Relaxed point defects in AgZn2GaSe4 (I-42m)

Each is one defect in a periodic cell, named by the atoms that it adds and removes. Nearby atoms may have rearranged, and its site needn't be the most stable one. Unless it was free, the lattice is the bulk crystal's, which may come from another functional.

Zn in place of one Ag atom (Ag5Ga6Se24Zn13, charge +1), relaxed in r2SCAN:
48
Lattice="2.9116 -8.7349 -5.6044 2.9116 8.7349 -5.6044 8.7349 -2.9116 5.6044" pbc="T T T"
Zn 5.788 -2.909 -8.392
Zn 5.842 2.899 -8.398
Se 7.139 -4.487 -7.065
Se 10.246 -1.376 -7.066
Se 4.455 4.438 -7.056
Se 4.45 -1.365 -7.043
Se 7.185 1.369 -7.023
Ga 5.797 -5.834 -5.569
Ag 8.69 -2.933 -5.631
Zn 14.553 -2.913 -5.602
Ga 5.808 -0.002 -5.578
Ag 2.912 2.9 -5.606
Ag 8.731 2.917 -5.57
Se 7.198 -7.198 -4.167
Se 4.438 -4.453 -4.151
Se 10.267 -4.449 -4.171
Se 7.191 -1.371 -4.155
Se 13.086 -1.443 -4.235
Se 4.369 7.261 -4.226
Se 10.319 1.349 -4.147
Se 4.438 1.368 -4.126
Se 7.165 4.492 -4.133
Zn 5.81 -8.699 -2.802
Zn 8.729 -5.815 -2.807
Zn 5.833 -2.916 -2.807
Zn 11.652 -2.943 -2.812
Zn 2.904 -0.028 -2.801
Zn 8.75 -0.018 -2.818
Zn 5.818 2.912 -2.788
Se 10.103 -7.371 -1.465
Se 10.131 -1.55 -1.472
Se 7.429 1.585 -1.474
Se 7.358 -4.292 -1.447
Se 4.297 -1.534 -1.447
Se 1.458 1.459 -1.374
Se 10.181 4.355 -1.376
Ga 8.735 -8.741 -0.043
Ag 11.639 -5.831 -0.015
Ga 2.913 -2.898 -0.032
Ga 8.751 -2.921 -0.031
Ag 5.859 0.044 -0.045
Ga 8.753 2.915 0.042
Se 10.106 -4.282 1.437
Se 7.368 -1.548 1.406
Se 10.104 1.516 1.47
Zn 8.767 -5.819 2.801
Zn 5.832 -2.872 2.788
Zn 8.698 -0.029 2.794

Ga in place of one Se atom (Ag6Ga7Se23Zn12, charge +1), relaxed in r2SCAN:
48
Lattice="2.9116 -8.7349 -5.6044 2.9116 8.7349 -5.6044 8.7349 -2.9116 5.6044" pbc="T T T"
Zn 5.786 -2.849 -8.398
Se 7.156 -4.41 -7.069
Se 10.272 -1.455 -7.14
Se 4.468 -1.313 -6.999
Se 4.331 4.442 -7.038
Ga 7.562 1.12 -6.83
Ga 5.833 -5.866 -5.695
Ag 2.973 -2.986 -5.609
Ag 8.686 -2.88 -5.586
Ga 5.766 5.823 -5.626
Ag 2.915 8.631 -5.591
Ga 5.743 0.186 -5.491
Se 7.356 -7.174 -4.365
Se 10.288 -4.412 -4.195
Se 13.001 -1.404 -4.19
Se 10.22 1.217 -4.222
Se 7.103 4.347 -4.239
Se 4.529 -4.519 -4.134
Se 7.106 -1.384 -4.145
Se 4.515 7.22 -4.103
Se 4.278 1.363 -4.026
Zn 2.541 -5.398 -3.219
Zn 6.074 -8.62 -2.942
Zn 8.77 -5.816 -2.885
Zn 11.538 2.877 -2.865
Zn 8.712 5.722 -2.889
Zn 5.803 -2.895 -2.767
Zn 2.758 -0.056 -2.764
Zn 8.651 -0.097 -2.789
Zn 5.725 2.876 -2.768
Zn 11.635 -2.945 -2.75
Se 10.083 -7.369 -1.473
Se 7.37 -4.313 -1.51
Se 4.206 -1.579 -1.47
Se 7.371 1.554 -1.498
Se 10.08 4.254 -1.477
Se 10.078 -1.573 -1.448
Se 1.447 1.533 -1.435
Ga 8.727 -8.822 -0.113
Ag 5.916 -0.13 -0.147
Ga 8.737 -2.964 -0.014
Ag 11.555 -0.039 0.041
Ga 8.712 2.9 -0.013
Ag 5.977 -5.75 0.116
Se 10.07 -4.38 1.412
Se 7.364 -1.609 1.424
Se 10.08 1.575 1.462
Zn 8.701 0.002 2.765

Ga in place of one Se atom (Ag6Ga7Se23Zn12, charge +3), relaxed in r2SCAN:
48
Lattice="2.9116 -8.7349 -5.6044 2.9116 8.7349 -5.6044 8.7349 -2.9116 5.6044" pbc="T T T"
Zn 5.885 -2.96 -8.403
Se 7.223 -4.493 -7.079
Se 4.519 -1.322 -7.11
Se 10.274 -1.481 -7.029
Se 4.346 4.409 -7.031
Ga 5.797 -5.834 -5.73
Ga 5.79 5.749 -5.658
Ag 8.691 -2.995 -5.581
Ag 2.946 -2.851 -5.625
Ga 11.608 -0.022 -5.65
Ga 5.471 -0.324 -5.23
Se 12.991 -1.387 -4.195
Se 10.225 1.298 -4.166
Se 7.14 4.386 -4.179
Se 4.461 7.161 -4.211
Se 7.139 -7.044 -4.051
Se 4.538 -4.442 -4.135
Se 10.324 -4.409 -4.147
Se 7.236 -1.387 -4.135
Se 4.363 1.374 -4.09
Zn 6.371 -9.208 -3.311
Zn 2.515 -5.389 -3.227
Zn 11.604 -2.846 -2.751
Zn 5.868 2.829 -2.759
Zn 11.566 2.891 -2.81
Zn 8.739 5.709 -2.789
Zn 8.906 -5.747 -2.728
Zn 5.87 -2.827 -2.703
Zn 2.817 -0.029 -2.742
Zn 8.687 0.037 -2.706
Ga 5.139 -6.496 -2.178
Se 7.399 -4.266 -1.451
Se 10.125 -7.375 -1.404
Se 4.247 -1.551 -1.414
Se 10.043 -1.555 -1.421
Se 1.47 1.516 -1.422
Se 10.078 4.216 -1.423
Se 7.295 1.482 -1.326
Ag 11.541 -0.042 0.035
Ga 8.727 2.876 0.044
Ag 11.602 5.773 -0.005
Ag 5.947 -5.726 0.119
Ga 8.733 -2.895 0.085
Ag 5.705 -0.048 0.146
Se 10.083 -4.328 1.474
Se 7.328 -1.57 1.508
Se 10.107 1.546 1.499
Zn 8.723 0.001 2.798

Ga in place of one Se atom (Ag6Ga7Se23Zn12, charge -1), relaxed in r2SCAN:
48
Lattice="2.9116 -8.7349 -5.6044 2.9116 8.7349 -5.6044 8.7349 -2.9116 5.6044" pbc="T T T"
Ag 5.795 -0.042 -11.126
Zn 5.811 -2.854 -8.41
Se 7.175 -4.424 -7.056
Se 10.356 -1.467 -7.1
Ga 7.21 1.414 -7.132
Se 4.34 4.516 -7.067
Se 4.527 -1.293 -7.038
Ga 5.817 -5.797 -5.606
Ag 8.707 -2.853 -5.597
Ga 11.685 -0.087 -5.648
Ag 2.955 2.886 -5.565
Ga 5.708 5.838 -5.598
Ga 5.968 0.154 -5.531
Se 7.272 -7.189 -4.275
Se 4.421 -4.379 -4.259
Se 10.31 -4.424 -4.182
Se 10.23 1.258 -4.22
Se 7.095 4.374 -4.214
Se 7.154 -1.433 -4.062
Se 13.062 -1.294 -4.105
Se 4.362 1.304 -4.052
Se 4.521 7.245 -4.071
Zn 8.766 -5.845 -2.898
Zn 11.561 2.882 -2.878
Zn 8.732 5.728 -2.881
Zn 5.767 -2.962 -2.809
Zn 11.732 -2.913 -2.815
Zn 8.717 -0.097 -2.784
Zn 5.723 2.864 -2.778
Zn 2.83 -0.037 -2.745
Zn 5.96 -8.592 -2.623
Zn 3.003 -5.703 -2.647
Se 10.089 -7.383 -1.489
Se 7.385 -4.322 -1.505
Se 7.397 1.551 -1.49
Se 10.111 4.27 -1.465
Se 4.225 -1.6 -1.435
Se 10.146 -1.568 -1.44
Se 1.493 1.535 -1.405
Ag 11.627 -5.756 -0.124
Ag 5.857 -0.052 -0.105
Ga 8.746 -2.934 -0.04
Ga 8.738 2.906 -0.011
Ag 5.934 -5.732 0.098
Se 10.066 -4.318 1.426
Se 7.365 -1.583 1.407
Se 10.103 1.546 1.45
Zn 8.737 -0.02 2.793

Ga in place of one Se atom (Ag6Ga7Se23Zn12, charge -3), relaxed in r2SCAN:
48
Lattice="2.9116 -8.7349 -5.6044 2.9116 8.7349 -5.6044 8.7349 -2.9116 5.6044" pbc="T T T"
Ag 5.803 -0.011 -11.123
Zn 5.782 -2.825 -8.404
Zn 8.718 0.072 -8.293
Zn 5.912 2.918 -8.293
Ga 7.324 1.503 -7.15
Se 7.171 -4.416 -7.074
Se 10.302 -1.448 -7.135
Se 4.386 4.472 -7.094
Se 4.452 -1.344 -7.015
Ga 6.051 0.2 -5.664
Ga 5.824 -5.776 -5.599
Ag 8.708 -2.85 -5.597
Ga 11.581 -0.074 -5.627
Ag 8.684 2.88 -5.624
Ga 5.745 5.758 -5.588
Ag 2.996 2.891 -5.543
Se 7.26 -7.182 -4.276
Se 4.438 -4.365 -4.248
Se 10.299 -4.424 -4.169
Se 13.028 -1.292 -4.153
Se 10.245 1.362 -4.16
Se 7.166 -1.415 -4.059
Se 4.411 1.294 -4.056
Se 7.173 4.405 -4.136
Se 4.491 7.187 -4.14
Zn 8.726 -5.83 -2.875
Zn 5.829 -2.982 -2.787
Zn 11.753 -2.9 -2.814
Zn 8.75 -0.055 -2.822
Zn 5.756 2.888 -2.801
Zn 11.59 2.892 -2.805
Zn 8.738 5.769 -2.83
Zn 2.876 -0.023 -2.737
Se 10.043 -7.4 -1.497
Se 10.179 -1.525 -1.451
Se 7.391 1.541 -1.474
Se 7.389 -4.344 -1.421
Se 4.248 -1.623 -1.433
Se 1.503 1.553 -1.409
Se 10.103 4.279 -1.423
Ag 11.566 -5.797 -0.119
Ga 8.787 -2.925 -0.055
Ag 5.846 -0.064 -0.081
Ga 8.719 2.904 0.001
Se 7.385 -1.584 1.417
Se 10.098 1.539 1.445
Se 10.082 -4.301 1.47
Zn 8.72 -0.008 2.797

Ga in place of one Se atom (Ag6Ga7Se23Zn12, charge +2, atomic moments summing to 0.6 μB), relaxed in r2SCAN:
48
Lattice="2.9116 -8.7349 -5.6044 2.9116 8.7349 -5.6044 8.7349 -2.9116 5.6044" pbc="T T T"
Zn 5.803 -2.894 -8.394
Se 7.169 -4.436 -7.072
Se 10.253 -1.462 -7.1
Se 4.314 4.451 -7.054
Se 4.482 -1.314 -7.041
Ga 7.775 1.045 -6.685
Ga 5.803 -5.862 -5.711
Ag 2.951 -2.955 -5.613
Ag 8.682 -2.922 -5.588
Ga 5.746 -0.011 -5.449
Se 7.274 -7.145 -4.281
Se 4.509 -4.5 -4.162
Se 10.283 -4.422 -4.177
Se 12.988 -1.391 -4.206
Se 10.211 1.234 -4.209
Se 7.09 4.384 -4.239
Se 4.452 7.216 -4.16
Se 7.154 -1.429 -4.099
Se 4.357 1.371 -4.106
Zn 2.514 -5.369 -3.247
Zn 6.125 -8.847 -3.091
Zn 8.709 5.732 -2.901
Zn 8.774 -5.805 -2.849
Zn 11.619 -2.915 -2.771
Zn 2.811 -0.049 -2.818
Zn 5.753 2.879 -2.778
Zn 11.539 2.929 -2.846
Zn 5.77 -2.932 -2.745
Zn 8.658 -0.062 -2.739
Se 10.088 -7.364 -1.479
Se 7.36 -4.306 -1.493
Se 4.222 -1.555 -1.469
Se 1.481 1.526 -1.492
Se 7.346 1.557 -1.465
Se 10.055 4.279 -1.471
Se 10.077 -1.566 -1.441
Ga 8.729 -8.79 -0.112
Ga 2.846 -2.91 -0.064
Ag 5.85 -0.06 -0.078
Ga 8.719 -2.936 -0.005
Ag 11.551 -0.032 0.042
Ga 8.713 2.909 -0.001
Ag 11.633 5.787 -0.042
Ag 5.979 -5.706 0.156
Se 10.066 -4.351 1.404
Se 7.334 -1.582 1.423
Se 10.081 1.572 1.461
Zn 8.698 -0.001 2.755

Ga in place of one Se atom (Ag6Ga7Se23Zn12, charge -2, atomic moments summing to 0.5 μB), relaxed in r2SCAN:
48
Lattice="2.9116 -8.7349 -5.6044 2.9116 8.7349 -5.6044 8.7349 -2.9116 5.6044" pbc="T T T"
Ag 5.798 -0.035 -11.117
Zn 5.804 -2.834 -8.408
Se 7.171 -4.424 -7.067
Se 10.335 -1.458 -7.111
Ga 7.271 1.468 -7.13
Se 4.36 4.497 -7.066
Se 4.477 -1.33 -7.026
Ga 5.817 -5.788 -5.601
Ag 8.699 -2.85 -5.599
Ga 11.642 -0.082 -5.635
Ga 5.999 0.174 -5.613
Ag 2.967 2.882 -5.552
Ga 5.73 5.803 -5.585
Se 7.27 -7.18 -4.275
Se 4.428 -4.376 -4.248
Se 10.305 -4.421 -4.182
Se 10.253 1.311 -4.188
Se 7.136 4.394 -4.173
Se 7.152 -1.42 -4.064
Se 13.045 -1.293 -4.129
Se 4.385 1.293 -4.055
Se 4.517 7.222 -4.1
Zn 8.749 -5.826 -2.886
Zn 8.73 5.746 -2.86
Zn 5.804 -2.978 -2.795
Zn 11.742 -2.907 -2.817
Zn 8.735 -0.074 -2.813
Zn 5.741 2.874 -2.793
Zn 11.581 2.888 -2.836
Zn 3.002 -5.756 -2.657
Zn 2.849 -0.028 -2.737
Zn 5.902 -8.606 -2.643
Se 10.063 -7.394 -1.496
Se 7.399 -4.326 -1.457
Se 7.397 1.544 -1.485
Se 4.235 -1.614 -1.438
Se 10.157 -1.548 -1.448
Se 1.492 1.544 -1.404
Se 10.107 4.276 -1.445
Ag 11.595 -5.785 -0.122
Ag 5.846 -0.057 -0.1
Ag 5.832 -5.825 -0.002
Ga 8.767 -2.926 -0.045
Ga 8.73 2.904 -0.008
Se 10.074 -4.308 1.445
Se 7.373 -1.582 1.408
Se 10.101 1.544 1.45
Zn 8.726 -0.015 2.793

Ga in place of one Ag atom (Ag5Ga7Se24Zn12, charge +2), loosely relaxed in r2SCAN:
48
Lattice="2.9116 -8.7349 -5.6044 2.9116 8.7349 -5.6044 8.7349 -2.9116 5.6044" pbc="T T T"
Zn 5.741 -2.92 -8.381
Se 7.109 -4.496 -7.074
Se 10.229 -1.382 -7.07
Se 4.457 4.419 -7.057
Se 4.451 -1.364 -7.031
Se 7.182 1.375 -6.995
Ag 8.664 -2.94 -5.643
Ga 5.803 -0.004 -5.554
Ag 2.916 2.885 -5.605
Ga 5.804 -5.82 -5.528
Ag 8.734 2.924 -5.547
Se 13.107 -1.473 -4.26
Se 7.205 -7.208 -4.168
Se 10.25 -4.441 -4.175
Se 4.349 7.283 -4.247
Se 4.435 -4.439 -4.141
Se 7.2 -1.37 -4.149
Se 10.336 1.34 -4.142
Se 4.432 1.371 -4.113
Se 7.147 4.504 -4.122
Zn 5.812 -8.657 -2.773
Zn 2.97 -5.832 -2.778
Zn 8.718 -5.808 -2.802
Zn 11.635 -2.981 -2.79
Zn 5.85 -2.912 -2.8
Zn 2.922 -0.067 -2.825
Zn 8.761 -0.027 -2.816
Zn 5.809 2.912 -2.78
Se 10.107 -7.359 -1.469
Se 10.143 -1.553 -1.475
Se 7.458 1.61 -1.494
Se 7.354 -4.297 -1.437
Se 4.314 -1.523 -1.442
Se 1.439 1.436 -1.359
Se 10.199 4.365 -1.367
Ga 8.717 -8.721 -0.082
Ga 2.936 -2.915 -0.072
Ag 5.888 0.074 -0.065
Ag 11.639 -5.83 -0.012
Ga 8.753 -2.919 -0.043
Ga 11.639 5.812 -0.011
Ga 8.735 2.902 0.08
Se 10.106 -4.278 1.426
Se 7.367 -1.542 1.391
Se 10.105 1.497 1.467
Zn 8.815 -5.837 2.773
Zn 5.816 -2.834 2.758
Zn 8.661 -0.018 2.776

Ga in place of one Zn atom (Ag6Ga7Se24Zn11, charge +1), relaxed in r2SCAN:
48
Lattice="2.9116 -8.7349 -5.6044 2.9116 8.7349 -5.6044 8.7349 -2.9116 5.6044" pbc="T T T"
Zn 5.827 -2.936 -8.413
Se 4.469 -1.378 -7.057
Se 7.175 1.378 -7.062
Se 4.476 4.428 -7.066
Se 7.174 -4.46 -7.026
Se 10.282 -1.363 -7.044
Ga 5.822 -5.873 -5.619
Ag 8.736 -2.915 -5.609
Ga 5.778 -0.007 -5.574
Se 7.201 -7.189 -4.157
Se 4.428 -4.468 -4.153
Se 10.297 -4.444 -4.168
Se 7.184 -1.369 -4.166
Se 10.267 1.36 -4.162
Se 4.459 7.172 -4.161
Se 13.032 -1.355 -4.147
Se 4.445 1.381 -4.142
Se 7.202 4.441 -4.135
Zn 5.851 -8.754 -2.846
Ga 2.915 -5.828 -2.807
Zn 8.748 -5.804 -2.82
Zn 5.826 -2.888 -2.77
Zn 11.631 -2.934 -2.759
Zn 2.905 -0.004 -2.807
Zn 8.722 -0.007 -2.794
Zn 5.816 2.915 -2.775
Se 10.115 -7.355 -1.469
Se 7.368 -4.279 -1.463
Se 1.531 1.53 -1.46
Se 4.272 -1.541 -1.443
Se 10.095 -1.547 -1.448
Se 7.37 1.546 -1.449
Se 10.118 4.28 -1.442
Ga 8.733 -8.688 -0.028
Ag 5.83 -5.808 -0.008
Ag 11.632 -5.808 -0.017
Ga 2.958 -2.915 0.026
Ga 8.725 -2.915 0.004
Ag 0.015 -0.01 -0.003
Ag 5.83 0.002 -0.009
Ag 11.637 -0.016 -0.007
Ga 8.744 2.91 -0.005
Se 10.102 -4.285 1.447
Se 7.367 -1.543 1.447
Se 10.114 1.539 1.437
Zn 8.71 -5.812 2.768
Zn 5.835 -2.908 2.808
Zn 8.743 0.002 2.786

Ga in place of one Zn atom (Ag6Ga7Se24Zn11, charge -1), relaxed in r2SCAN:
48
Lattice="2.9116 -8.7349 -5.6044 2.9116 8.7349 -5.6044 8.7349 -2.9116 5.6044" pbc="T T T"
Zn 5.829 -2.905 -8.429
Zn 8.752 -0.026 -8.401
Se 7.288 -4.472 -7.197
Se 4.45 -1.392 -7.071
Se 10.254 -1.403 -7.08
Se 7.282 1.186 -6.952
Se 4.187 4.636 -6.89
Ga 5.928 -5.773 -5.697
Ag 8.713 -2.942 -5.624
Ga 5.892 -0.137 -5.574
Ga 11.594 -0.057 -5.591
Ag 8.71 2.864 -5.612
Ga 5.733 5.889 -5.6
Ag 2.909 2.829 -5.542
Se 4.672 -4.289 -4.368
Se 7.181 -7.201 -4.183
Se 10.224 -4.51 -4.151
Se 4.517 1.297 -4.177
Se 7.184 4.496 -4.239
Se 7.282 -1.407 -4.067
Se 12.924 -1.386 -4.131
Se 10.3 1.393 -4.133
Se 4.417 7.272 -4.148
Zn 5.904 2.887 -2.904
Zn 8.715 -5.881 -2.791
Zn 11.616 -2.958 -2.831
Zn 5.9 -2.932 -2.782
Zn 2.934 -0.002 -2.812
Zn 8.795 0.025 -2.781
Zn 11.558 3.02 -2.763
Zn 8.696 5.835 -2.825
Ga 3.006 -5.651 -2.689
Se 4.268 -1.579 -1.469
Se 7.378 1.538 -1.459
Se 1.581 1.558 -1.467
Se 10.069 -7.419 -1.431
Se 7.381 -4.33 -1.41
Se 10.112 -1.575 -1.431
Se 10.026 4.356 -1.418
Ag 11.612 -11.548 -0.001
Ag 11.587 -5.829 -0.025
Ga 8.735 -2.924 0.008
Ag 5.809 -0.019 -0.032
Ga 8.719 2.911 0.006
Se 7.363 -1.548 1.44
Se 10.097 -4.277 1.464
Se 10.081 1.538 1.457
Zn 8.73 -0.004 2.809

One Ag vacancy (Ag11Ga12Se48Zn24, charge -1), relaxed in r2SCAN:
95
Lattice="-8.7349 -8.7349 -5.6044 8.7349 -8.7349 -5.6044 5.8232 -5.8232 11.2088" pbc="T T T"
Se -1.43 -16.028 -9.906
Zn -0.041 -14.616 -8.471
Se 1.379 -16.1 -7.062
Se -1.362 -13.03 -7.074
Se 4.477 -12.995 -7.05
Ga 0.003 -17.464 -5.627
Ag 2.92 -14.557 -5.625
Ag -2.919 -14.547 -5.607
Ga 0 -11.663 -5.621
Ga 5.864 -11.603 -5.629
Ag -2.928 -8.73 -5.602
Se -7.299 -10.169 -4.298
Se 4.455 -16.106 -4.159
Se 1.37 -13.021 -4.161
Se -1.366 -10.29 -4.168
Se 4.466 -10.278 -4.151
Se 1.368 -7.19 -4.152
Se 7.189 -13.002 -4.146
Se -4.468 -7.189 -4.148
Zn 8.782 -11.582 -2.865
Zn -5.874 -8.789 -2.865
Zn 5.886 -8.68 -2.872
Zn 2.922 -17.488 -2.803
Zn 0.004 -14.567 -2.807
Zn 5.834 -14.56 -2.807
Zn -2.913 -11.656 -2.804
Zn 2.929 -11.654 -2.818
Zn 0.003 -8.746 -2.806
Zn -2.921 -5.83 -2.803
Zn 2.908 -5.81 -2.791
Se 1.548 -15.933 -1.45
Se -4.292 -10.108 -1.463
Se 1.551 -10.116 -1.452
Se 7.366 -10.098 -1.456
Se 4.298 -7.371 -1.471
Se 4.28 -19.025 -1.447
Se 7.381 -15.928 -1.444
Se -1.545 -13.202 -1.446
Se 4.272 -13.205 -1.439
Se -1.544 -7.382 -1.445
Se 1.542 -4.268 -1.446
Ga 2.953 -20.42 0.034
Ag 0.004 -17.465 0.022
Ag 5.824 -17.477 0.002
Ga 2.896 -14.562 0.017
Ga 8.758 -14.552 -0.001
Ag -0.005 -11.645 0.005
Ag 5.831 -11.639 -0.013
Ga -2.92 -8.756 -0.001
Ga 2.925 -8.732 -0.021
Ag -0.008 -5.813 -0.002
Ga 2.865 -2.868 0.033
Se 7.37 -19.026 1.449
Se 7.371 -13.19 1.444
Se 4.276 -10.106 1.444
Se 10.094 -10.097 1.442
Se 1.551 -7.373 1.437
Se 7.365 -7.367 1.439
Se 4.265 -4.267 1.444
Se 4.276 -15.928 1.455
Se 10.12 -15.914 1.467
Se 1.525 -13.194 1.469
Se -1.56 -10.12 1.465
Zn 2.894 -17.468 2.818
Zn 8.744 -17.485 2.787
Zn 5.829 -14.562 2.803
Zn 8.748 -11.654 2.809
Zn 2.906 -11.65 2.807
Zn 0.006 -8.749 2.795
Zn 5.831 -8.744 2.796
Zn 2.917 -5.824 2.802
Zn 11.71 -14.614 2.873
Zn -0.065 -14.502 2.878
Zn -2.87 -11.711 2.868
Se 1.366 -4.44 4.135
Se 1.351 -16.099 4.159
Se 7.2 -16.108 4.156
Se 4.462 -13.009 4.166
Se 10.296 -13.013 4.154
Se 1.355 -10.295 4.161
Se 7.196 -10.28 4.164
Se 4.46 -7.201 4.157
Se -1.483 -13.121 4.31
Ag 8.749 -14.555 5.605
Ga -0.043 -11.692 5.577
Ga 5.817 -11.631 5.626
Ag 2.9 -8.744 5.609
Ga 5.824 -5.834 5.624
Ag 2.915 -2.92 5.612
Se 4.455 -10.263 7.081
Se 10.293 -10.294 7.054
Se 7.193 -7.193 7.072
Se 4.453 -4.461 7.06
Zn 5.77 -8.675 8.485
Se 4.389 -7.258 9.917

Zn in place of one Ga atom (Ag12Ga11Se48Zn25, charge -1), relaxed in r2SCAN:
96
Lattice="-8.7349 -8.7349 -5.6044 8.7349 -8.7349 -5.6044 5.8232 -5.8232 11.2088" pbc="T T T"
Ag 0.004 -17.457 -11.2
Se -1.542 -15.923 -9.749
Zn 0.047 -14.585 -8.394
Se 1.38 -16.089 -7.061
Se -1.355 -13.023 -7.061
Se 4.462 -13.018 -7.058
Ag 2.895 -20.352 -5.585
Zn 0.005 -17.457 -5.595
Ag -2.888 -14.565 -5.583
Ag 2.898 -14.561 -5.614
Ga 0.001 -11.663 -5.601
Ga 5.824 -11.652 -5.609
Ga -5.826 -11.639 -5.597
Ag 2.902 -8.732 -5.603
Se -4.455 -13.01 -4.158
Se 7.192 -13.024 -4.173
Se -7.188 -10.275 -4.157
Se -1.368 -10.283 -4.158
Se 4.446 -10.286 -4.173
Se -4.439 -7.187 -4.178
Se 1.359 -7.186 -4.157
Se 1.377 -18.833 -4.132
Se -1.375 -16.09 -4.134
Se 4.447 -16.103 -4.15
Se 1.355 -13.026 -4.14
Zn 2.901 -17.513 -2.804
Zn -0.051 -14.583 -2.794
Zn 5.826 -14.562 -2.813
Zn 2.919 -11.663 -2.815
Zn -2.927 -11.635 -2.791
Zn 8.694 -11.611 -2.794
Zn 5.85 -8.777 -2.793
Zn -5.853 -8.687 -2.795
Zn 0.005 -8.744 -2.804
Zn -2.907 -5.83 -2.809
Zn 2.927 -5.836 -2.808
Se 1.551 -15.924 -1.452
Se 7.385 -15.912 -1.454
Se -4.293 -10.087 -1.456
Se 1.562 -10.101 -1.452
Se 7.37 -10.098 -1.46
Se 4.297 -7.368 -1.455
Se 1.561 -4.277 -1.46
Se 4.302 -19.017 -1.426
Se -1.549 -13.163 -1.424
Se 4.29 -13.192 -1.445
Se -1.54 -7.373 -1.449
Ga 2.928 -20.392 0.006
Ag 0.006 -17.465 -0.008
Ag 5.833 -17.444 -0.002
Ga 2.909 -14.561 -0.014
Ga -2.918 -14.546 0
Ga 8.74 -14.528 -0.005
Ag 0.013 -11.627 0.007
Ag 5.84 -11.621 -0.024
Ga -2.929 -8.729 -0.003
Ga 2.929 -8.727 -0.005
Ag 0.009 -5.816 -0.012
Se 1.548 -19.012 1.442
Se 7.376 -19 1.43
Se -1.544 -15.922 1.444
Se 4.279 -15.915 1.449
Se 1.552 -13.188 1.447
Se -1.547 -10.091 1.447
Se 1.549 -7.36 1.441
Se 10.097 -15.911 1.45
Se -4.282 -13.184 1.45
Se 7.377 -13.172 1.455
Se 4.289 -10.091 1.452
Zn 2.927 -17.48 2.8
Zn 8.743 -17.475 2.797
Zn 0.011 -14.564 2.795
Zn 5.845 -14.558 2.789
Zn 11.652 -14.557 2.806
Zn -2.909 -11.647 2.802
Zn 2.927 -11.641 2.792
Zn 8.785 -11.616 2.797
Zn 0.008 -8.731 2.793
Zn 5.842 -8.686 2.79
Zn 2.902 -5.807 2.811
Se -1.356 -13.014 4.149
Se 4.469 -13.014 4.147
Se 1.376 -10.274 4.148
Se 7.191 -10.273 4.15
Se 1.365 -4.43 4.148
Se 1.376 -16.11 4.151
Se 7.193 -16.112 4.158
Se 10.288 -13.025 4.174
Se 4.439 -7.179 4.172
Ag 2.925 -14.557 5.592
Ga 0.009 -11.64 5.598
Ga 5.832 -11.633 5.59
Ag 2.902 -8.728 5.615
Se 4.457 -10.277 7.05
Zn 5.83 -8.736 8.404
Se 4.29 -7.365 9.763
